Relaxed structures: amorphous SiO2/HfO2 with an oxide layer of 75% Te and 25% Al

Each slab has the added oxide between SiO2 below and HfO2 above. Learned potentials melted, quenched and relaxed it. DFT then relaxed only its middle, for up to 12 steps.

A slab (Al2Hf24O111Si24Te6), relaxed in r2SCAN:
167
Lattice="10.5 0 0 0 10.5 0 0 0 30" pbc="T T F"
O 3.78 10.468 5.331
O 1.109 0.936 5.41
O 9.047 0.356 5.62
O 6.567 9.819 5.59
O 8.426 7.992 5.748
Si 2.573 0.771 6.09
Si 8.095 9.594 6.122
Si 10.237 1.318 6.245
O 6.473 6.124 6.247
O 10.096 2.97 6.255
Si 5.128 10.182 6.255
O 3.135 2.263 6.429
O 8.878 5.301 6.494
Si 7.968 6.648 6.604
O 5.051 3.951 6.774
O 5.435 1.147 6.937
O 4.681 8.892 7.14
Si 4.541 2.48 7.225
Si 9.962 4.317 7.217
Si 5.628 5.337 7.397
O 0.673 5.413 7.497
O 2.347 10.496 7.526
O 8.275 9.634 7.735
O 10.433 0.871 7.799
O 2.32 7.533 7.915
O 4.578 6.407 8.005
O 7.896 7.128 8.173
Si 3.906 7.888 8.154
Si 0.96 6.769 8.39
O 10.276 7.886 8.378
Si 1.273 0.52 8.63
O 6.603 4.826 8.596
O 9.624 3.639 8.664
Si 8.754 8.41 8.686
O 4.354 2.448 8.832
O 1.791 1.946 9.197
O 2.778 4.366 9.505
O 4.106 8.65 9.565
Si 3.053 2.785 9.725
O 1.155 6.333 9.964
O 1.064 10.093 9.954
Si 9.292 3.602 10.231
Si 6.689 5.091 10.226
O 8.38 8.726 10.16
O 8.725 2.099 10.461
O 8.258 4.782 10.587
Si 2.428 5.525 10.555
O 6.508 6.659 10.628
O 3.691 6.468 10.826
Si 3.878 8.062 11.046
O 3.148 2.53 11.324
O 5.806 4.23 11.256
O 10.444 3.852 11.383
Si 1.176 9.514 11.483
O 2.481 8.599 11.633
Si 8.697 8.966 11.702
O 10.298 8.702 11.804
Si 8.51 1.485 11.932
O 8.103 10.446 11.909
O 2.12 4.887 12.02
O 5.13 8.348 12.017
Si 6.355 7.262 12.138
Si 2.835 3.508 12.58
O 7.786 7.951 12.559
O 1.326 0.051 12.724
O 7.395 2.326 12.726
O 9.862 1.645 12.808
Te 10.143 5.149 12.901
Al 5.663 4.46 13.03
O 6.042 6.155 13.234
O 4.117 3.809 13.437
O 1.742 2.873 13.627
Si 0.136 0.557 13.716
O 9.039 4.035 13.963
O 9.563 9.934 14.139
Si 7.776 2.961 14.19
O 0.757 5.376 14.355
O 6.497 3.852 14.509
O 6.041 10.282 14.791
O 0.719 1.058 15.152
O 8.153 1.804 15.23
Hf 8.08 10.228 15.44
Te 2.242 2.591 15.466
O 8.028 8.239 15.585
O 2.828 4.339 15.924
Te 8.125 6.439 15.946
Te 5.178 0.377 16.317
O 3.761 9.542 16.419
O 0.692 3.085 16.519
Hf 1.241 5.506 16.514
O 9.901 6.397 16.567
O 2.422 7.064 16.819
Te 1.886 9.304 16.895
O 9.313 0.108 17.009
Al 0.071 1.403 17.013
Te 5.257 3.864 17.345
O 6.709 10.377 17.285
O 1.601 0.597 17.542
O 7.362 6.649 17.619
O 7.099 3.831 17.672
O 4.862 2.379 18.445
O 1.508 5.324 18.498
O 4.612 5.202 18.588
O 9.877 1.871 18.698
O 4.509 8.159 18.727
O 1.928 8.711 18.681
Hf 2.972 6.889 18.901
O 9.719 8.636 18.904
Hf 8.501 10.397 18.956
O 9.273 5.152 19.126
Hf 8.35 3.309 19.283
Hf 8.366 7.101 19.355
O 7.335 1.424 19.602
O 7.272 8.969 19.585
Hf 0.472 5.134 20.347
Hf 5.471 8.531 20.339
Hf 5.493 1.85 20.396
O 1.503 3.421 20.437
O 6.775 3.7 20.42
O 6.732 6.678 20.424
O 1.594 6.955 20.447
Hf 0.573 8.798 20.445
Hf 0.567 1.709 20.515
Hf 5.405 5.149 20.548
O 1.577 0.018 20.615
O 4.807 10.471 20.736
O 9.512 10.479 20.782
O 9.511 3.318 20.942
O 4.179 6.832 20.882
O 4.315 3.423 20.974
O 9.603 6.976 20.956
O 0.222 1.68 22.56
O 5.475 1.68 22.566
O 0.225 5.176 22.558
O 5.474 5.182 22.566
O 0.224 8.677 22.56
O 5.477 8.677 22.564
O 2.949 1.683 22.762
O 8.195 1.681 22.753
O 2.948 5.184 22.76
O 8.197 5.184 22.753
O 2.947 8.685 22.762
O 8.199 8.681 22.754
Hf 9.312 3.432 23.04
Hf 9.313 6.932 23.041
Hf 9.312 10.433 23.042
Hf 4.064 3.434 23.05
Hf 4.061 6.935 23.052
Hf 4.063 10.433 23.053
Hf 1.476 1.682 24.146
Hf 6.729 1.68 24.148
Hf 1.475 5.18 24.146
Hf 6.731 5.182 24.147
Hf 1.474 8.681 24.147
Hf 6.731 8.679 24.148
O 0.182 3.432 24.514
O 5.436 3.434 24.523
O 0.182 6.932 24.515
O 5.435 6.937 24.522
O 0.183 10.431 24.515
O 5.437 10.431 24.522
O 2.624 3.432 24.574
O 7.876 3.432 24.566
O 2.621 6.932 24.575
O 7.879 6.93 24.571
O 2.623 10.433 24.577
O 7.878 10.431 24.569

A slab (Al2Hf24O111Si24Te6), relaxed in r2SCAN:
167
Lattice="10.5 0 0 0 10.5 0 0 0 30" pbc="T T F"
O 0.8 4.905 5.416
O 2.121 7.28 5.4
O 3.674 9.359 5.705
O 4.831 1.484 5.809
O 0.813 2.128 5.761
O 10.127 7.461 5.771
O 3.021 3.514 5.876
Si 0.868 6.426 5.983
O 6.137 9.443 6.04
Si 1.425 3.586 6.164
O 0.05 10.174 6.174
Si 4.831 10.38 6.283
Si 3.241 7.932 6.371
O 5.405 4.219 6.549
Si 4.372 2.923 6.565
O 4.287 6.705 6.556
Si 9.913 8.779 6.724
O 6.742 6.724 6.792
Si 0.687 0.964 6.911
Si 6.857 8.357 7.036
O 8.355 8.876 6.954
Si 5.452 5.758 7.163
O 1.055 6.288 7.602
O 2.126 0.716 7.653
O 1.073 3.748 7.739
O 2.691 8.242 7.889
O 4.603 10.493 7.876
O 10.264 1.556 8.135
O 4.023 2.496 8.108
O 0.096 8.623 8.187
Si 3.498 0.993 8.506
Si 1.317 7.613 8.492
O 6.269 8.581 8.522
O 5.309 5.519 8.769
Si 0.381 2.865 8.894
O 9.58 3.693 9.373
O 6.398 0.762 9.848
Si 6.393 9.577 9.845
O 1.302 7.05 9.979
O 3.459 0.748 10.095
O 1.278 2.55 10.194
Si 5.106 4.971 10.266
O 5.558 3.392 10.389
O 7.788 9.195 10.593
O 5.071 9.218 10.711
Si 6.387 2.066 10.837
Si 8.944 3.798 10.836
O 3.589 5.128 10.796
O 2.405 8.976 10.82
O 8.366 5.292 10.928
Si 3.659 9.935 11.038
O 7.89 2.587 11.079
O 5.922 5.997 11.228
Si 1.309 7.88 11.418
O 10.186 8.199 11.436
Si 0.973 2.78 11.791
Si 8.698 8.667 11.829
O 10.059 3.55 11.964
Si 7.341 5.961 11.976
Si 2.806 5.221 12.204
O 5.825 1.575 12.338
O 1.915 6.612 12.344
O 2.045 3.809 12.391
O 0.881 1.368 12.541
O 7.871 7.406 12.465
O 3.688 10.339 12.616
O 8.888 9.845 12.953
O 1.393 9.027 13.056
O 7.222 4.938 13.205
O 3.681 5.319 13.575
Hf 0.07 0.047 13.749
Si 2.809 9.562 13.713
Te 6.71 1.409 14.034
O 3.562 8.318 14.385
O 6.129 3.089 14.742
Si 6.942 4.572 14.745
O 2.238 0.091 14.879
Hf 2.947 6.538 14.904
O 5.564 0.38 15.071
O 9.973 1.34 15.141
O 0.967 6.433 15.126
O 8.356 4.358 15.479
O 6.035 5.646 15.503
O 0.108 9.255 15.501
Te 10.286 7.516 16.257
O 3.815 6.289 16.676
Hf 1.813 9.97 16.742
Te 9.238 1.181 16.942
O 1.538 7.953 17.024
O 3.816 9.198 16.984
Te 5.651 9.658 17.148
Al 8.712 4.508 17.153
Al 5.581 5.654 17.184
O 9.66 2.978 17.424
Te 3.686 2.574 17.476
O 0.384 0.565 17.617
O 4.949 4.075 17.746
O 9.171 8.764 17.83
O 5.7 0.892 17.867
O 2.191 3.586 17.921
O 7.387 5.419 17.939
O 9.967 5.544 17.939
O 2.722 0.865 18.096
Hf 3.269 7.455 18.323
O 5.208 6.697 18.611
O 8.693 0.847 18.992
Hf 0.646 4.202 19.044
O 1.92 6.126 18.999
O 5.364 9.219 19.066
O 1.889 9.034 19.245
O 4.24 2.378 19.421
O 8.931 3.96 19.648
Hf 8.65 6.066 19.644
Hf 8.877 9.3 19.715
Hf 1.762 0.475 19.888
Te 5.468 3.928 19.92
O 7.492 7.764 19.876
Hf 5.493 0.604 20.011
O 0.522 2.342 19.983
O 10.043 7.642 20.117
O 6.76 2.229 20.424
Hf 8.916 2.193 20.444
O 3.574 7.559 20.419
Hf 5.593 7.29 20.485
Hf 1.444 7.258 20.58
O 3.612 0.168 20.732
O 4.007 4.931 20.659
O 0.242 5.358 20.7
O 7.159 10.21 20.745
O 10.497 10.318 20.709
O 6.936 5.557 20.764
O 1.869 3.597 22.302
O 5.367 3.599 22.304
O 8.868 3.594 22.306
O 1.869 8.845 22.318
O 5.367 8.847 22.319
O 8.868 8.843 22.317
O 1.869 0.872 22.506
O 5.372 0.872 22.508
O 8.869 0.866 22.511
O 1.868 6.124 22.503
O 5.374 6.124 22.508
O 8.871 6.122 22.504
Hf 0.119 5.009 22.788
Hf 3.62 5.012 22.788
Hf 7.121 5.009 22.792
Hf 0.121 10.257 22.802
Hf 3.619 10.259 22.802
Hf 7.118 10.257 22.804
Hf 1.87 2.348 23.888
Hf 5.37 2.347 23.889
Hf 8.87 2.343 23.89
Hf 1.87 7.59 23.898
Hf 5.372 7.593 23.899
Hf 8.871 7.59 23.898
O 0.12 1.199 24.32
O 3.62 1.2 24.319
O 7.12 1.198 24.323
O 0.122 3.638 24.259
O 3.616 3.64 24.259
O 7.116 3.636 24.261
O 0.119 6.444 24.319
O 3.62 6.445 24.317
O 7.125 6.443 24.322
O 0.12 8.885 24.273
O 3.618 8.885 24.273
O 7.115 8.884 24.275

A slab (Al2Hf24O111Si24Te6), relaxed in r2SCAN:
167
Lattice="10.5 0 0 0 10.5 0 0 0 30" pbc="T T F"
O 8.537 1.519 5.438
O 7.318 6.586 5.54
O 7.627 9.33 5.474
O 8.149 4.062 5.713
O 9.685 7.836 5.67
O 0.241 3.421 5.78
O 1.026 5.926 5.944
Si 9.214 2.897 6.097
O 5.529 4.662 6.085
Si 8.112 7.9 6.104
Si 7.677 0.293 6.168
O 2.837 4.144 6.332
Si 7.079 5.138 6.274
Si 0.442 7.311 6.523
O 6.146 0.677 6.602
Si 1.261 4.443 6.582
O 1.574 8.473 6.788
Si 4.309 4.074 7.01
O 4.557 2.524 7.323
O 8.451 0.153 7.586
O 9.367 2.627 7.695
O 7.882 7.853 7.725
Si 5.653 1.527 7.921
O 7.405 5.312 7.866
O 10.353 6.924 7.973
O 3.285 7.091 8.086
O 0.984 4.418 8.201
Si 2.449 8.462 8.172
O 4.376 4.827 8.445
Si 8.473 1.536 8.455
O 7.002 2.208 8.524
O 3.362 9.729 8.52
Si 7.291 6.694 8.714
O 5.745 7.101 8.863
Si 4.351 6.326 9.021
O 5.065 0.897 9.248
Si 0 7.559 9.441
O 1.401 8.399 9.428
O 9.106 0.948 9.848
Si 0.751 4.692 9.777
Si 4.102 10.313 9.875
O 8.081 6.244 10.044
O 9.405 8.64 9.957
O 0.228 6.171 10.234
O 2.208 4.558 10.436
O 3.811 6.57 10.531
O 10.309 3.631 10.618
O 5.091 9.381 10.764
Si 9.187 10.078 10.752
O 2.982 0.486 10.852
Si 2.924 5.567 11.48
O 7.698 10.025 11.469
O 6.828 7.6 11.624
Si 7.809 6.322 11.67
Si 6.379 9.107 11.747
O 10.478 10.165 11.735
O 1.667 2.478 12.05
Si 0.198 3.123 12.111
O 6.792 5.117 12.145
Si 2.79 1.354 12.24
O 4.051 4.661 12.177
Te 1.566 9.023 12.333
O 1.856 6.313 12.43
O 9.136 6.457 12.538
O 4.173 1.901 12.77
O 9.698 2.234 13.05
Si 5.389 5.048 12.982
O 2.08 0.234 13.281
O 0.089 4.372 13.26
Al 0.252 6.319 13.349
O 5.831 9.196 13.28
O 5.099 6.544 13.571
O 0.452 8.243 13.569
O 3.305 8.649 13.739
Si 4.824 8.094 13.993
O 5.488 3.849 14.078
Te 5.622 1.839 14.209
Si 9.774 3.299 14.368
O 8.25 3.591 14.78
Te 9.262 10.19 15.035
O 4.38 0.678 15.085
O 0.489 6.124 15.125
Hf 2.659 10.164 15.386
O 0.298 2.888 15.504
O 0.646 10.447 15.53
O 5.051 8.094 15.583
O 6.171 2.32 15.999
O 8.796 8.707 15.961
O 2.377 8.331 16.214
Te 7.006 4.163 16.255
O 8.99 1.009 16.368
Te 0.639 7.213 16.634
O 8.575 5.243 16.768
O 2.481 1.015 16.986
Hf 3.959 7.087 17.009
Hf 0.325 1.594 17.109
O 4.324 5.177 17.101
O 2.028 6.158 17.413
Te 6.334 9.17 17.618
O 6.108 7.24 17.946
O 4.313 9.089 17.906
O 7.354 3.462 18.08
O 0.168 0.109 18.4
O 10.233 3.204 18.439
O 5.729 0.493 18.472
O 10.098 6.466 18.504
Hf 3.785 1.333 18.586
Hf 8.914 4.798 18.647
O 4.803 3.136 18.67
Hf 3.478 4.709 18.861
O 2.381 2.813 19.063
O 3.95 6.84 19.122
O 7.171 9.028 19.366
Al 3.525 8.752 19.517
O 1.861 8.24 19.657
O 2.845 10.476 19.734
O 7.278 5.291 19.87
Hf 6.279 3.351 20.007
Hf 5.847 6.786 19.999
O 1.932 5.14 20.139
Hf 0.796 10.113 20.135
Hf 0.789 3.31 20.199
Hf 0.645 6.756 20.183
Hf 6.539 0.252 20.341
O 7.582 1.852 20.33
O 4.847 4.983 20.534
O 4.947 1.556 20.647
O 9.957 4.912 20.623
O 0.065 1.5 20.722
O 10.1 8.53 20.718
O 4.876 8.604 20.666
O 0.826 3.288 22.318
O 6.074 3.293 22.297
O 0.825 6.793 22.321
O 6.072 6.797 22.3
O 0.826 10.295 22.319
O 6.071 10.304 22.296
O 3.545 3.295 22.501
O 8.799 3.29 22.505
O 3.542 6.797 22.497
O 8.799 6.794 22.508
O 3.542 10.296 22.499
O 8.799 10.293 22.503
Hf 4.662 1.546 22.78
Hf 9.917 1.542 22.8
Hf 4.66 5.047 22.781
Hf 9.914 5.042 22.802
Hf 4.659 8.548 22.778
Hf 9.915 8.544 22.802
Hf 2.081 3.293 23.9
Hf 7.322 3.291 23.886
Hf 2.081 6.794 23.9
Hf 7.322 6.795 23.887
Hf 2.081 10.294 23.901
Hf 7.322 10.295 23.884
O 6.029 8.553 24.25
O 0.786 1.546 24.277
O 3.23 1.543 24.317
O 8.472 1.541 24.319
O 6.029 1.551 24.256
O 0.784 5.044 24.277
O 3.228 5.046 24.315
O 6.029 5.048 24.254
O 8.468 5.041 24.318
O 0.785 8.546 24.277
O 3.229 8.544 24.316
O 8.469 8.545 24.32

A slab (Al2Hf24O111Si24Te6), relaxed in r2SCAN:
167
Lattice="10.5 0 0 0 10.5 0 0 0 30" pbc="T T F"
O 0.289 7.352 5.469
O 8.168 8.371 5.468
O 7.539 0.433 5.628
O 5.524 9.154 5.599
O 8.546 5.795 5.677
O 2.95 8.216 5.674
O 7.878 3.098 6.003
Si 9.219 7.242 6.002
Si 7.068 9.426 6.069
O 3.415 0.221 6.33
Si 4.06 9.236 6.329
O 9.895 1.526 6.396
O 10.325 4.081 6.374
Si 1.636 7.568 6.395
Si 8.265 1.59 6.505
O 1.94 2.366 6.523
Si 8.732 4.411 6.496
Si 0.412 2.685 6.939
O 2.099 6.208 7.168
Si 2.875 1.327 7.373
O 9.375 7.399 7.619
O 1.203 8.597 7.585
O 7.112 9.356 7.701
O 4.313 8.902 7.88
O 4.19 2.051 8.019
O 8.316 4.594 8.04
O 7.849 1.303 8.083
O 9.588 9.929 8.333
Si 10.303 8.498 8.383
O 1.874 0.763 8.563
O 0.317 2.795 8.568
O 5.764 4.244 8.569
O 3.12 4.274 8.593
Si 2.657 5.803 8.643
Si 8.041 10.284 8.669
Si 4.426 3.384 8.922
O 3.954 6.67 9.099
Si 7.233 4.344 9.237
Si 4.172 8.274 9.351
Si 1.014 1.759 9.593
O 1.473 5.908 9.685
O 10.478 8.027 9.927
O 7.323 5.644 10.199
O 5.411 8.934 10.225
O 7.909 9.922 10.228
O 7.365 3.062 10.252
O 2.868 8.702 10.25
O 4.437 3.028 10.476
O 1.873 2.718 10.584
O 3.33 0.668 10.729
O 0.108 0.939 10.692
Si 0.564 6.706 10.727
O 9.849 5.649 11.033
Si 3.259 2.205 11.209
O 6.018 1.01 11.302
Si 8.33 6.003 11.4
Si 2.916 9.783 11.448
Si 5.627 9.945 11.528
Si 6.762 2.436 11.64
O 8.249 7.579 11.629
Si 8.195 9.164 11.65
O 1.307 7.092 12.066
Si 0.197 0.309 12.202
O 1.587 9.962 12.311
O 4.256 9.605 12.388
O 9.468 9.787 12.381
O 5.829 3.354 12.544
O 6.831 9.441 12.482
O 8.1 2.352 12.643
O 4.842 5.626 12.585
O 3.431 2.317 12.79
O 7.896 5.239 12.783
O 2.509 4.697 13.222
O 0.183 1.291 13.518
Te 4.241 3.951 13.535
Al 1.861 6.319 13.518
Te 5.087 7.14 13.724
Te 8.598 3.809 13.847
O 3.261 7.323 14.133
O 0.636 6.204 14.714
O 7.234 3.647 15.072
O 5.45 6.008 15.168
Te 0.1 0.791 15.447
Te 3.622 9.923 15.407
O 5.417 8.802 15.524
O 1.897 0.561 15.663
O 8.422 5.93 15.764
O 4.559 0.941 16.008
O 0.128 2.539 16.07
Hf 10.239 6.348 16.434
Hf 6.751 5.223 16.486
Te 3.245 4.922 16.592
O 10.323 8.328 16.576
O 5.07 3.846 16.719
O 7.762 9.26 16.838
Si 6.26 8.709 16.926
O 3.13 9.046 16.973
O 1.382 5.217 17.146
O 2.699 3.187 17.269
Al 0.78 3.514 17.453
O 6.307 7.153 17.487
Hf 4.659 2.107 17.643
O 9.727 4.424 17.736
O 5.495 9.717 18.002
O 3.714 5.838 18.121
Hf 9.242 8.85 18.107
O 9.883 0.243 18.305
O 3.124 0.946 18.473
O 6.691 4.849 18.499
O 9.622 6.864 18.609
O 6.396 1.764 18.766
Hf 3.488 9.425 18.928
O 0.85 2.917 19.184
O 2.068 8.166 19.394
O 7.454 8.549 19.498
O 4.401 3.002 19.622
Hf 9.778 5.118 19.584
Hf 6.377 6.78 19.629
O 4.634 7.908 19.733
Hf 6.484 10.362 19.714
Hf 9.874 1.489 19.858
O 8.584 3.152 19.93
Hf 2.984 6.524 19.895
Hf 2.612 2.112 19.978
Hf 6.545 3.554 19.977
O 1.229 5.474 20.325
O 4.629 0.093 20.408
O 8.253 0.413 20.448
O 1.22 0.652 20.441
O 7.962 5.594 20.447
O 4.929 5.471 20.456
O 2.953 1.661 22.031
O 6.449 1.658 22.029
O 9.952 1.656 22.029
O 2.945 6.909 22.025
O 6.452 6.907 22.027
O 9.954 6.906 22.027
O 2.951 4.383 22.22
O 6.452 4.381 22.221
O 9.952 4.378 22.216
O 2.952 9.635 22.222
O 6.452 9.631 22.219
O 9.952 9.63 22.218
Hf 8.202 0.248 22.511
Hf 1.203 0.251 22.512
Hf 4.702 0.252 22.513
Hf 1.201 5.5 22.509
Hf 4.701 5.498 22.508
Hf 8.203 5.498 22.509
Hf 2.951 2.915 23.613
Hf 6.451 2.913 23.612
Hf 9.952 2.914 23.611
Hf 2.95 8.163 23.609
Hf 6.451 8.164 23.609
Hf 9.952 8.163 23.61
O 1.202 1.623 23.985
O 4.702 1.624 23.986
O 8.201 1.622 23.981
O 1.199 4.065 24.038
O 4.701 4.065 24.038
O 8.203 4.064 24.039
O 1.201 6.872 23.983
O 4.697 6.873 23.976
O 8.203 6.872 23.979
O 1.2 9.314 24.039
O 4.702 9.313 24.038
O 8.201 9.313 24.038

A slab (Al2Hf24O111Si24Te6), relaxed in r2SCAN:
167
Lattice="10.5 0 0 0 10.5 0 0 0 30" pbc="T T F"
O 8.62 4.161 5.347
O 5.714 4.137 5.539
O 0.747 5.16 5.505
O 2.702 7.331 5.632
O 5.277 7.773 5.819
O 3.892 2.138 5.967
Si 7.195 4.681 6.017
O 7.341 6.293 5.956
O 3.81 9.864 6.144
Si 10.064 4.243 6.167
Si 2.022 5.938 6.222
O 3.202 4.806 6.255
Si 4.367 3.67 6.39
Si 3.845 8.242 6.387
O 0.061 2.708 6.516
O 7.486 8.92 6.605
Si 6.628 7.547 6.673
O 9.301 0.423 6.785
Si 3.911 0.792 6.925
Si 8.727 9.537 7.436
O 9.757 8.275 7.518
Si 9.943 1.676 7.64
O 7.202 4.192 7.555
O 9.688 4.899 7.618
O 1.394 6.51 7.604
O 2.667 0.768 7.936
O 5.21 1.019 7.921
O 4.679 3.568 7.979
O 3.847 7.892 7.991
O 6.277 7.185 8.24
Si 0.535 7.675 8.325
Si 8.517 4.153 8.475
O 8.979 2.593 8.592
O 1.433 8.998 8.569
O 0.371 0.977 8.771
Si 5.148 2.332 8.908
O 8.257 10.079 8.887
Si 1.675 0.043 8.973
Si 4.896 7.31 9.097
O 6.516 2.689 9.7
O 10.478 7.08 9.717
O 8.294 5.041 9.751
O 4.142 6.031 9.82
O 4.038 2.179 10.073
O 5.373 8.157 10.382
O 2.226 0.072 10.471
Si 8.413 10.149 10.516
O 1.755 5.704 11.07
O 9.93 9.976 11.054
O 7.811 1.02 11.174
Si 6.995 2.416 11.238
Si 3.373 5.698 11.235
Si 0.397 6.584 11.191
O 7.707 8.855 11.161
Si 8.209 5.201 11.335
Si 6.519 7.862 11.515
Si 4.117 2.618 11.632
O 7.065 6.324 11.606
O 7.83 3.69 11.844
O 3.773 4.204 11.765
O 9.681 5.689 11.832
Si 2.536 0.151 12.047
O 5.64 2.313 12.137
O 0.667 7.876 12.122
O 3.076 1.65 12.415
O 3.715 6.81 12.361
O 3.622 9.521 12.398
Si 10.488 9.329 12.457
O 5.822 8.245 12.916
O 1.194 10.344 12.903
Si 4.21 8.185 13.083
O 9.395 9.185 13.593
O 0.302 2.681 14.331
Te 1.581 4.395 14.453
O 3.822 8.248 14.649
O 7.637 7.135 14.879
Al 8.559 8.663 15.007
Te 8.074 1.658 15.208
O 3.005 5.67 15.188
O 2.581 3.056 15.338
Te 1.112 1.607 15.673
O 0.4 5.069 15.728
O 7.7 10.094 15.705
O 9.759 0.825 15.984
O 6.453 1.896 16.162
Te 3.464 7.174 16.194
O 8.601 3.227 16.266
O 1.812 7.972 16.41
O 9.492 8.32 16.511
Te 7.783 6.254 16.555
O 6.425 4.935 16.746
O 0.775 2.613 17.212
O 6.719 7.528 17.405
Hf 10.222 4.316 17.5
Hf 8.782 10.059 17.552
Hf 6.863 3.133 17.736
Al 0.537 8.005 17.655
O 0.096 6.321 18.15
O 8.111 1.39 18.255
O 0.076 9.642 18.335
O 4.697 3.237 18.436
O 8.459 4.283 18.514
Te 3.326 1.919 18.647
O 4.549 8.503 18.914
O 4.382 5.747 18.978
O 4.556 0.662 19.129
Hf 5.825 7.049 19.217
O 0.825 4.207 19.253
O 1.655 7.986 19.296
O 7.864 9.55 19.251
O 1.023 1.195 19.845
O 7.858 6.593 19.785
O 6.795 2.933 19.9
Hf 0.855 6.287 20.085
Hf 7.913 1.186 20.258
Hf 0.862 9.658 20.335
O 3.009 2.766 20.35
Hf 4.306 4.428 20.375
Hf 8.011 4.562 20.489
Hf 4.647 9.632 20.496
O 9.268 2.69 20.744
Hf 0.743 2.894 20.738
O 10.142 7.885 20.751
Hf 8.182 8.349 20.804
O 6.095 8.13 20.919
O 6.078 5.253 21.015
O 2.596 5.432 21.012
O 2.732 10.124 21.042
O 6.284 0.303 21.096
O 9.816 5.293 21.108
O 9.481 10.449 21.067
O 0.928 4.047 22.679
O 7.935 4.047 22.678
O 4.427 4.052 22.676
O 0.932 9.296 22.686
O 4.431 9.3 22.684
O 7.94 9.295 22.687
O 0.927 1.324 22.881
O 4.429 1.326 22.876
O 7.932 1.322 22.88
O 0.93 6.574 22.879
O 4.431 6.578 22.871
O 7.932 6.575 22.876
Hf 2.678 0.212 23.169
Hf 6.179 0.213 23.168
Hf 9.681 0.21 23.172
Hf 2.681 5.464 23.16
Hf 6.18 5.465 23.159
Hf 9.681 5.462 23.164
Hf 0.928 2.801 24.266
Hf 4.428 2.802 24.26
Hf 7.93 2.799 24.265
Hf 0.931 8.047 24.271
Hf 4.433 8.048 24.266
Hf 7.934 8.046 24.27
O 2.678 4.097 24.635
O 6.177 4.095 24.63
O 9.679 4.095 24.64
O 2.68 9.344 24.642
O 6.182 9.344 24.64
O 9.684 9.342 24.649
O 2.679 1.656 24.691
O 6.177 1.655 24.689
O 9.678 1.653 24.695
O 2.685 6.901 24.688
O 6.181 6.902 24.687
O 9.68 6.9 24.692
